Relaxed structures from a DFT study of interstitial Cu at the Frank partial of interstitial type in Si (Fd-3m)

They can include metastable forms and reference structures, such as a clean host or a free molecule. Learned potentials proposed many of the starting structures, and made any amorphous part.

The defect in the dipole's cell (CuSi624, charge -1), relaxed in r2SCAN:
625
Lattice="20.0514 -20.3168 -0.0005 20.2121 20.3168 -0.0013 0 0 15.3992" pbc="T T T"
Si 25.352 -12.397 0.021
Si 18.636 -9.757 0.018
Si 14.124 -9.115 0.003
Si 20.885 -9.018 0.039
Si 14.143 -6.733 0.043
Si 25.577 6.763 0.039
Si 18.811 9.02 0.038
Si 25.607 9.159 0.001
Si 21.063 9.764 0.016
Si 14.341 12.4 0.019
Si 25.368 -10.055 0.058
Si 27.654 -9.527 0.103
Si 27.651 -7.147 0.119
Si 20.908 -6.67 0.079
Si 29.918 -6.566 0.13
Si 23.185 -5.993 0.099
Si 16.372 -5.877 0.067
Si 23.22 -3.623 0.139
Si 16.386 -3.502 0.118
Si 11.805 -2.796 0.12
Si 18.66 -2.732 0.128
Si 21.041 2.743 0.128
Si 27.893 2.743 0.09
Si 23.319 3.513 0.117
Si 16.456 3.609 0.14
Si 23.344 5.894 0.065
Si 16.503 5.984 0.1
Si 9.777 6.561 0.132
Si 18.784 6.668 0.078
Si 12.042 7.143 0.119
Si 12.041 9.525 0.102
Si 14.327 10.056 0.058
Si 29.931 -4.17 0.172
Si 25.501 -2.933 0.164
Si 18.71 -0.363 0.193
Si 20.982 0.372 0.191
Si 14.169 2.902 0.168
Si 9.756 4.166 0.177
Si 25.469 -0.528 0.276
Si 14.179 0.484 0.282
Si 11.919 -0.285 0.426
Si 27.716 0.222 0.411
Si 8.3 -1.336 1.472
Si 31.432 1.36 1.543
Si 6.013 -1.137 1.597
Si 33.708 1.157 1.604
Si 19.738 -19.147 1.749
Si 35.849 -1.947 1.744
Si 33.743 -1.105 1.683
Si 5.95 1.125 1.655
Si 3.839 1.953 1.739
Si 37.803 1.985 1.732
Si 22.087 18.345 1.731
Si 19.94 19.157 1.749
Si 17.548 -15.989 1.838
Si 6.4 -4.771 1.839
Si 8.515 -3.631 1.84
Si 31.154 3.701 1.833
Si 33.284 4.81 1.833
Si 22.14 16.001 1.833
Si 24.111 -16.064 1.869
Si 19.745 -15.202 1.855
Si 26.438 -13.254 1.945
Si 13.069 -13.177 1.87
Si 19.743 -12.87 1.898
Si 15.253 -12.212 1.889
Si 21.979 -12.148 1.92
Si 15.263 -9.853 1.925
Si 10.809 -9.541 1.889
Si 17.492 -9.01 1.948
Si 10.873 -7.174 1.886
Si 33.333 -4.737 1.899
Si 35.628 -4.248 1.868
Si 6.357 4.738 1.898
Si 26.749 6.007 1.949
Si 28.826 7.245 1.892
Si 22.214 9.022 1.943
Si 28.904 9.609 1.891
Si 24.446 9.873 1.92
Si 17.715 12.154 1.917
Si 24.453 12.234 1.884
Si 19.952 12.879 1.895
Si 26.635 13.219 1.864
Si 13.255 13.254 1.946
Si 19.944 15.212 1.852
Si 28.739 -10.444 2.031
Si 22.002 -9.813 1.961
Si 24.279 -9.19 1.986
Si 31.002 -7.498 2.04
Si 24.3 -6.829 2.021
Si 17.512 -6.648 1.989
Si 26.582 -6.214 2.047
Si 12.982 -6.002 1.971
Si 19.773 -5.884 2.008
Si 12.976 -3.574 2.035
Si 19.805 -3.521 2.05
Si 24.48 2.718 2.04
Si 19.889 3.528 2.047
Si 26.745 3.565 2.015
Si 19.928 5.891 2.005
Si 13.112 6.211 2.048
Si 22.193 6.658 1.984
Si 15.394 6.829 2.021
Si 8.692 7.494 2.042
Si 15.418 9.192 1.985
Si 17.695 9.818 1.96
Si 10.956 10.441 2.031
Si 26.614 -3.81 2.082
Si 28.894 -3.166 2.134
Si 22.09 -2.8 2.067
Si 15.231 -2.72 2.051
Si 22.114 -0.424 2.123
Si 17.572 0.428 2.125
Si 17.601 2.803 2.068
Si 10.793 3.16 2.137
Si 13.072 3.805 2.084
Si 15.308 -0.329 2.179
Si 24.375 0.326 2.175
Si 28.789 -0.732 2.414
Si 10.878 0.724 2.426
Si 8.826 -0.066 3.334
Si 30.827 0.069 3.353
Si 5.036 -1.931 3.544
Si 32.52 -1.582 3.587
Si 2.88 -1.163 3.647
Si 7.15 1.596 3.575
Si 34.654 1.956 3.561
Si 20.752 -18.344 3.68
Si 36.845 -1.139 3.667
Si 2.838 1.151 3.663
Si 36.806 1.176 3.651
Si 18.93 18.353 3.681
Si 20.821 -16.001 3.775
Si 23.04 -15.265 3.797
Si 16.447 -15.218 3.766
Si 23.071 -12.952 3.842
Si 16.416 -12.894 3.81
Si 18.632 -12.095 3.827
Si 11.951 -10.213 3.813
Si 9.719 -6.529 3.801
Si 5.194 -4.22 3.754
Si 9.74 -4.143 3.789
Si 32.244 -3.873 3.816
Si 7.442 3.881 3.82
Si 29.934 4.174 3.795
Si 34.485 4.247 3.752
Si 29.984 6.564 3.794
Si 32.105 7.741 3.796
Si 25.606 9.158 3.844
Si 27.753 10.253 3.815
Si 21.066 12.106 3.824
Si 27.805 12.615 3.795
Si 23.282 12.91 3.805
Si 16.623 12.957 3.841
Si 23.238 15.234 3.764
Si 16.649 15.271 3.797
Si 18.866 16.009 3.773
Si 25.352 -12.397 3.871
Si 25.369 -10.054 3.909
Si 18.639 -9.754 3.869
Si 14.106 -9.145 3.853
Si 20.889 -9.012 3.89
Si 14.132 -6.754 3.891
Si 20.915 -6.662 3.929
Si 23.194 -5.979 3.95
Si 16.364 -5.888 3.917
Si 23.347 5.895 3.909
Si 16.503 5.984 3.95
Si 18.785 6.668 3.927
Si 25.586 6.76 3.873
Si 18.811 9.02 3.887
Si 21.063 9.763 3.865
Si 14.327 10.055 3.909
Si 14.342 12.398 3.872
Si 27.655 -9.526 3.953
Si 27.652 -7.146 3.969
Si 29.917 -6.564 3.98
Si 29.932 -4.168 4.024
Si 23.235 -3.605 3.989
Si 16.381 -3.51 3.968
Si 25.521 -2.9 4.016
Si 11.804 -2.798 3.97
Si 18.656 -2.736 3.979
Si 18.708 -0.365 4.042
Si 20.981 0.372 4.04
Si 21.044 2.744 3.974
Si 27.888 2.802 3.965
Si 14.169 2.901 4.018
Si 23.325 3.514 3.957
Si 16.456 3.608 3.99
Si 9.756 4.165 4.027
Si 9.777 6.561 3.982
Si 12.043 7.143 3.969
Si 12.042 9.524 3.952
Si 25.505 -0.482 4.129
Si 14.178 0.483 4.131
Si 11.918 -0.286 4.276
Si 27.762 0.289 4.268
Si 8.3 -1.337 5.322
Si 31.374 1.357 5.327
Si 6.012 -1.136 5.447
Si 33.728 -1.109 5.513
Si 5.948 1.125 5.505
Si 33.662 1.153 5.452
Si 19.742 -19.147 5.603
Si 35.838 -1.943 5.588
Si 3.837 1.953 5.59
Si 37.808 1.985 5.587
Si 22.088 18.344 5.582
Si 19.94 19.157 5.602
Si 24.111 -16.064 5.719
Si 17.544 -15.989 5.686
Si 19.742 -15.202 5.704
Si 13.06 -13.192 5.717
Si 19.743 -12.87 5.748
Si 15.245 -12.219 5.738
Si 10.806 -9.56 5.739
Si 10.866 -7.185 5.736
Si 6.398 -4.771 5.69
Si 33.331 -4.73 5.745
Si 35.627 -4.245 5.717
Si 8.514 -3.632 5.69
Si 31.168 3.656 5.691
Si 6.357 4.738 5.748
Si 33.283 4.796 5.689
Si 28.834 7.211 5.732
Si 28.898 9.588 5.737
Si 24.452 12.232 5.733
Si 19.952 12.878 5.746
Si 26.633 13.219 5.716
Si 19.944 15.211 5.702
Si 22.14 16.001 5.683
Si 26.439 -13.254 5.795
Si 21.98 -12.147 5.77
Si 15.259 -9.86 5.775
Si 22.003 -9.812 5.811
Si 24.28 -9.188 5.835
Si 17.49 -9.013 5.797
Si 17.512 -6.651 5.838
Si 12.978 -6.014 5.821
Si 26.726 6.027 5.813
Si 22.196 6.658 5.832
Si 22.214 9.021 5.792
Si 15.418 9.192 5.836
Si 17.695 9.817 5.81
Si 24.447 9.87 5.768
Si 17.715 12.153 5.769
Si 13.254 13.259 5.794
Si 28.74 -10.444 5.881
Si 31.002 -7.496 5.889
Si 24.302 -6.825 5.871
Si 26.583 -6.21 5.896
Si 19.774 -5.883 5.857
Si 26.618 -3.803 5.931
Si 12.972 -3.581 5.885
Si 19.807 -3.52 5.899
Si 22.094 -2.794 5.916
Si 15.229 -2.725 5.901
Si 24.466 2.733 5.897
Si 17.602 2.802 5.916
Si 19.892 3.527 5.896
Si 26.721 3.593 5.879
Si 13.072 3.804 5.934
Si 19.929 5.891 5.854
Si 13.112 6.21 5.897
Si 15.394 6.829 5.872
Si 8.692 7.495 5.891
Si 10.956 10.442 5.88
Si 28.896 -3.158 5.982
Si 22.117 -0.419 5.973
Si 15.306 -0.332 6.029
Si 24.381 0.339 6.025
Si 17.571 0.426 5.975
Si 10.793 3.159 5.987
Si 28.805 -0.72 6.269
Si 10.878 0.723 6.276
Si 8.826 -0.065 7.183
Si 30.851 0.078 7.184
Si 5.037 -1.929 7.394
Si 32.527 -1.583 7.433
Si 7.15 1.596 7.424
Si 34.638 1.949 7.401
Si 20.75 -18.343 7.534
Si 2.881 -1.162 7.497
Si 36.834 -1.14 7.514
Si 2.837 1.152 7.516
Si 36.793 1.175 7.497
Si 18.922 18.354 7.53
Si 20.82 -16 7.624
Si 23.039 -15.265 7.646
Si 16.447 -15.221 7.617
Si 5.192 -4.218 7.604
Si 9.737 -4.147 7.639
Si 29.945 4.17 7.642
Si 34.487 4.24 7.605
Si 32.104 7.735 7.646
Si 27.803 12.607 7.645
Si 23.238 15.232 7.614
Si 16.647 15.273 7.646
Si 18.865 16.01 7.623
Si 23.071 -12.952 7.691
Si 16.412 -12.897 7.659
Si 25.352 -12.396 7.72
Si 18.629 -12.097 7.676
Si 11.949 -10.218 7.667
Si 18.637 -9.755 7.718
Si 14.105 -9.149 7.703
Si 20.888 -9.013 7.739
Si 14.131 -6.757 7.743
Si 9.717 -6.535 7.652
Si 32.245 -3.872 7.667
Si 7.442 3.881 7.669
Si 29.98 6.56 7.651
Si 25.576 6.769 7.74
Si 18.812 9.019 7.738
Si 25.6 9.164 7.701
Si 21.064 9.762 7.715
Si 27.755 10.241 7.667
Si 21.067 12.105 7.674
Si 14.341 12.402 7.72
Si 23.283 12.908 7.655
Si 16.622 12.958 7.69
Si 25.369 -10.054 7.758
Si 27.655 -9.526 7.801
Si 27.652 -7.144 7.817
Si 20.915 -6.662 7.778
Si 29.916 -6.562 7.828
Si 23.194 -5.978 7.799
Si 16.364 -5.89 7.767
Si 23.236 -3.603 7.838
Si 16.381 -3.511 7.818
Si 11.803 -2.802 7.82
Si 18.657 -2.736 7.828
Si 21.039 2.745 7.827
Si 27.887 2.812 7.816
Si 23.318 3.52 7.817
Si 16.457 3.607 7.839
Si 23.341 5.901 7.765
Si 16.504 5.983 7.799
Si 9.777 6.561 7.831
Si 18.786 6.667 7.777
Si 12.043 7.143 7.819
Si 12.042 9.523 7.801
Si 14.327 10.058 7.758
Si 29.933 -4.166 7.871
Si 25.521 -2.897 7.865
Si 18.709 -0.365 7.892
Si 20.982 0.373 7.891
Si 14.169 2.9 7.867
Si 9.756 4.165 7.877
Si 25.506 -0.478 7.977
Si 14.177 0.481 7.981
Si 11.917 -0.288 8.126
Si 27.762 0.295 8.115
Si 8.301 -1.336 9.171
Si 31.372 1.36 9.165
Si 6.013 -1.136 9.297
Si 33.659 1.156 9.304
Si 35.833 -1.942 9.44
Si 33.723 -1.106 9.365
Si 5.951 1.125 9.354
Si 3.84 1.953 9.439
Si 37.793 1.983 9.437
Si 22.087 18.344 9.43
Si 19.94 19.157 9.448
Si 19.731 -19.147 9.453
Si 17.544 -15.99 9.536
Si 6.398 -4.77 9.538
Si 8.513 -3.631 9.54
Si 31.167 3.655 9.546
Si 33.282 4.796 9.54
Si 22.14 16.001 9.533
Si 24.111 -16.063 9.568
Si 19.742 -15.203 9.554
Si 26.439 -13.255 9.644
Si 13.059 -13.192 9.568
Si 19.742 -12.871 9.596
Si 15.245 -12.219 9.587
Si 21.979 -12.148 9.618
Si 15.259 -9.86 9.626
Si 10.807 -9.56 9.594
Si 17.489 -9.013 9.646
Si 10.867 -7.185 9.588
Si 33.329 -4.729 9.597
Si 35.625 -4.245 9.567
Si 6.357 4.737 9.597
Si 28.836 7.208 9.591
Si 22.213 9.023 9.646
Si 28.9 9.586 9.593
Si 24.445 9.874 9.626
Si 17.715 12.154 9.618
Si 24.451 12.234 9.586
Si 19.952 12.878 9.595
Si 26.632 13.22 9.564
Si 13.253 13.26 9.645
Si 19.944 15.211 9.552
Si 28.74 -10.445 9.729
Si 22.002 -9.813 9.66
Si 24.279 -9.189 9.684
Si 31.002 -7.499 9.736
Si 24.3 -6.827 9.72
Si 17.511 -6.651 9.688
Si 26.582 -6.212 9.745
Si 12.978 -6.013 9.672
Si 19.773 -5.884 9.706
Si 12.972 -3.581 9.735
Si 19.806 -3.521 9.748
Si 19.889 3.528 9.749
Si 26.724 3.588 9.735
Si 19.928 5.891 9.707
Si 26.729 6.025 9.672
Si 13.112 6.21 9.747
Si 22.194 6.659 9.689
Si 15.394 6.829 9.72
Si 8.692 7.494 9.741
Si 15.418 9.192 9.684
Si 17.695 9.818 9.66
Si 10.956 10.44 9.729
Si 26.615 -3.807 9.779
Si 28.892 -3.163 9.829
Si 22.092 -2.796 9.766
Si 15.229 -2.725 9.75
Si 22.117 -0.421 9.823
Si 17.571 0.426 9.824
Si 24.467 2.731 9.75
Si 17.6 2.802 9.767
Si 10.793 3.159 9.836
Si 13.072 3.805 9.783
Si 15.306 -0.332 9.878
Si 24.381 0.336 9.876
Si 28.791 -0.727 10.109
Si 10.878 0.724 10.126
Si 8.827 -0.066 11.034
Si 30.83 0.078 11.014
Si 5.037 -1.93 11.244
Si 32.515 -1.577 11.283
Si 2.881 -1.163 11.346
Si 7.151 1.597 11.274
Si 34.622 1.951 11.26
Si 20.753 -18.344 11.378
Si 36.842 -1.139 11.359
Si 2.839 1.151 11.362
Si 36.781 1.176 11.352
Si 18.927 18.354 11.378
Si 20.821 -16.001 11.474
Si 23.039 -15.266 11.496
Si 16.449 -15.219 11.467
Si 23.07 -12.953 11.54
Si 16.416 -12.895 11.507
Si 18.631 -12.096 11.525
Si 11.953 -10.213 11.521
Si 9.719 -6.528 11.502
Si 5.194 -4.22 11.455
Si 9.74 -4.142 11.488
Si 32.24 -3.869 11.519
Si 7.442 3.881 11.519
Si 29.933 4.164 11.496
Si 34.488 4.245 11.455
Si 29.99 6.558 11.508
Si 32.105 7.742 11.496
Si 27.753 10.254 11.513
Si 21.066 12.106 11.525
Si 27.806 12.616 11.492
Si 23.282 12.91 11.507
Si 16.622 12.959 11.54
Si 23.238 15.234 11.464
Si 16.647 15.274 11.495
Si 18.865 16.01 11.472
Si 25.351 -12.398 11.569
Si 25.367 -10.056 11.607
Si 18.638 -9.755 11.567
Si 14.106 -9.143 11.554
Si 20.888 -9.014 11.588
Si 14.133 -6.753 11.594
Si 20.913 -6.664 11.628
Si 23.192 -5.983 11.648
Si 16.365 -5.888 11.617
Si 23.345 5.896 11.618
Si 16.503 5.984 11.649
Si 18.784 6.668 11.628
Si 25.582 6.765 11.599
Si 18.811 9.02 11.588
Si 25.606 9.162 11.554
Si 21.063 9.764 11.567
Si 14.327 10.056 11.607
Si 14.342 12.399 11.568
Si 27.653 -9.529 11.65
Si 27.649 -7.15 11.665
Si 29.915 -6.571 11.674
Si 29.929 -4.178 11.714
Si 23.231 -3.608 11.687
Si 16.381 -3.509 11.668
Si 25.516 -2.907 11.714
Si 11.804 -2.797 11.67
Si 18.656 -2.736 11.677
Si 18.707 -0.365 11.741
Si 20.98 0.371 11.74
Si 21.04 2.743 11.678
Si 27.883 2.794 11.674
Si 14.169 2.902 11.718
Si 23.318 3.515 11.67
Si 16.456 3.609 11.69
Si 9.756 4.166 11.726
Si 9.777 6.561 11.681
Si 12.043 7.144 11.668
Si 12.042 9.524 11.651
Si 25.5 -0.489 11.829
Si 14.178 0.483 11.831
Si 11.918 -0.286 11.975
Si 27.754 0.275 11.966
Si 8.301 -1.336 13.021
Si 31.334 1.351 13.008
Si 6.013 -1.136 13.146
Si 33.734 -1.098 13.202
Si 5.95 1.125 13.204
Si 33.632 1.166 13.167
Si 19.74 -19.147 13.299
Si 35.842 -1.94 13.283
Si 3.839 1.953 13.288
Si 37.805 1.984 13.279
Si 22.087 18.345 13.281
Si 19.94 19.157 13.299
Si 24.111 -16.063 13.418
Si 17.546 -15.99 13.385
Si 19.743 -15.203 13.403
Si 13.073 -13.174 13.414
Si 19.741 -12.872 13.447
Si 15.255 -12.209 13.436
Si 10.807 -9.541 13.44
Si 10.872 -7.174 13.436
Si 6.401 -4.771 13.389
Si 33.331 -4.735 13.441
Si 35.625 -4.242 13.415
Si 8.516 -3.631 13.391
Si 31.169 3.725 13.41
Si 6.357 4.738 13.447
Si 33.302 4.814 13.397
Si 28.822 7.242 13.421
Si 28.903 9.607 13.434
Si 24.454 12.234 13.435
Si 19.951 12.879 13.445
Si 26.635 13.219 13.415
Si 19.944 15.212 13.401
Si 22.14 16.002 13.383
Si 26.438 -13.254 13.494
Si 21.977 -12.15 13.468
Si 15.265 -9.851 13.475
Si 21.998 -9.816 13.51
Si 24.275 -9.196 13.534
Si 17.494 -9.009 13.495
Si 17.513 -6.648 13.537
Si 12.981 -6.002 13.521
Si 26.739 6.013 13.527
Si 22.193 6.658 13.537
Si 22.215 9.022 13.495
Si 15.417 9.192 13.534
Si 17.695 9.818 13.51
Si 24.447 9.873 13.474
Si 17.715 12.154 13.467
Si 13.254 13.256 13.491
Si 28.739 -10.444 13.58
Si 31.001 -7.497 13.587
Si 24.293 -6.837 13.57
Si 26.574 -6.228 13.594
Si 19.774 -5.884 13.556
Si 26.599 -3.83 13.627
Si 12.976 -3.574 13.585
Si 19.805 -3.521 13.598
Si 22.089 -2.8 13.615
Si 15.231 -2.72 13.6
Si 24.468 2.722 13.601
Si 17.601 2.803 13.617
Si 19.89 3.527 13.599
Si 26.72 3.582 13.583
Si 13.072 3.805 13.633
Si 19.928 5.891 13.556
Si 13.112 6.211 13.597
Si 15.393 6.829 13.571
Si 8.692 7.495 13.591
Si 10.956 10.441 13.58
Si 28.876 -3.202 13.672
Si 22.111 -0.425 13.672
Si 15.308 -0.329 13.728
Si 24.371 0.327 13.726
Si 17.573 0.428 13.674
Si 10.792 3.16 13.686
Si 28.767 -0.786 13.953
Si 10.878 0.724 13.976
Si 30.839 -0.068 14.825
Si 8.826 -0.065 14.883
Si 5.037 -1.93 15.093
Si 32.587 -1.612 15.141
Si 7.151 1.596 15.123
Si 34.645 1.961 15.092
Cu 30.252 2.178 15.09
Si 20.753 -18.344 15.229
Si 2.882 -1.162 15.196
Si 36.836 -1.139 15.212
Si 2.839 1.152 15.212
Si 36.798 1.176 15.192
Si 18.924 18.355 15.228
Si 20.821 -16.001 15.324
Si 23.04 -15.265 15.346
Si 16.456 -15.216 15.318
Si 5.194 -4.22 15.304
Si 9.743 -4.143 15.338
Si 34.497 4.249 15.31
Si 30.025 6.744 15.344
Si 32.156 7.815 15.343
Si 27.809 12.611 15.343
Si 23.239 15.234 15.313
Si 16.647 15.273 15.343
Si 18.865 16.011 15.322
Si 23.07 -12.952 15.391
Si 16.415 -12.894 15.358
Si 18.631 -12.097 15.376
Si 11.977 -10.161 15.365
Si 9.72 -6.528 15.351
Si 32.247 -3.891 15.368
Si 7.442 3.881 15.369
Si 29.882 4.417 15.376
Si 27.754 10.249 15.364
Si 21.067 12.106 15.374
Si 23.282 12.911 15.355
Si 16.621 12.958 15.389
